Relaxed crystal structures

KAl(CN2)2 (I-42d), relaxed in r2SCAN+rVV10:
{"group": "I-42d", "cell": {"a": 8.111, "c": 7.335}, "sites": [["Al", "4a", 0, 0, 0], ["K", "4b", 0, 0, 0.5], ["C", "8d", 0.1649, 0.25, 0.125], ["N", "16e", 0.1642, 0.0995, 0.1372]]}

LiLu(CN2)2 (Pbcn), relaxed in r2SCAN+rVV10:
{"group": "Pbcn", "cell": {"a": 9.745, "b": 6.796, "c": 5.915}, "sites": [["Lu", "4c", 0, 0.1388, 0.25], ["Li", "4c", 0, 0.6125, 0.25], ["C", "8d", 0.249, 0.3846, 0.4187], ["N", "8d", 0.1245, 0.3793, 0.4131], ["N", "8d", 0.3756, 0.3909, 0.4247]]}

SrCN2 (Pa-3), relaxed in r2SCAN+rVV10:
{"group": "Pa-3", "cell": {"a": 6.303}, "sites": [["Sr", "4a", 0, 0, 0], ["C", "4b", 0.5, 0.5, 0.5], ["N", "8c", 0.3871, 0.3871, 0.3871]]}

NaSr2Y(CN2)4 (P-1), relaxed in r2SCAN:
{"group": "P-1", "cell": {"a": 6.218, "b": 6.237, "c": 6.147, "alpha": 87.78, "beta": 88.65, "gamma": 88.46}, "sites": [["Y", "1a", 0, 0, 0], ["Na", "1e", 0.5, 0.5, 0], ["Sr", "1f", 0.5, 0, 0.5], ["Sr", "1g", 0, 0.5, 0.5], ["C", "1h", 0.5, 0.5, 0.5], ["C", "1d", 0.5, 0, 0], ["C", "1c", 0, 0.5, 0], ["C", "1b", 0, 0, 0.5], ["N", "2i", 0.3887, 0.3896, 0.3873], ["N", "2i", 0.6448, 0.9082, 0.1031], ["N", "2i", 0.0899, 0.646, 0.8965], ["N", "2i", 0.8965, 0.1009, 0.6365]]}

SrCN2 (Pnnm), relaxed in r2SCAN:
{"group": "Pnnm", "cell": {"a": 5.298, "b": 6.228, "c": 3.95}, "sites": [["Sr", "2a", 0, 0, 0], ["C", "2c", 0, 0.5, 0], ["N", "4g", 0.1955, 0.3929, 0]]}

CaCN2 (P63/mmc), relaxed in r2SCAN+rVV10:
{"group": "P6_3/mmc", "cell": {"a": 3.66, "c": 9.87}, "sites": [["Ca", "2a", 0, 0, 0], ["C", "2c", "1/3", "2/3", 0.25], ["N", "4f", "1/3", "2/3", 0.1256]]}

Mg2Zn(CN2)3 (R-3c), relaxed in r2SCAN:
{"group": "R-3c", "cell": {"a": 5.631, "c": 28.214}, "sites": [["Zn", "6b", 0, 0, 0], ["Mg", "12c", 0, 0, 0.3333], ["C", "18e", 0.3345, 0, 0.25], ["N", "36f", 0.3336, -0.0003, 0.2066]]}

Ca2Mg(CN2)3 (R-3c), relaxed in r2SCAN+rVV10:
{"group": "R-3c", "cell": {"a": 6.099, "c": 29.02}, "sites": [["Mg", "6b", 0, 0, 0], ["Ca", "12c", 0, 0, 0.3323], ["C", "18e", 0.3498, 0, 0.25], ["N", "36f", 0.3368, -0.0249, 0.208]]}
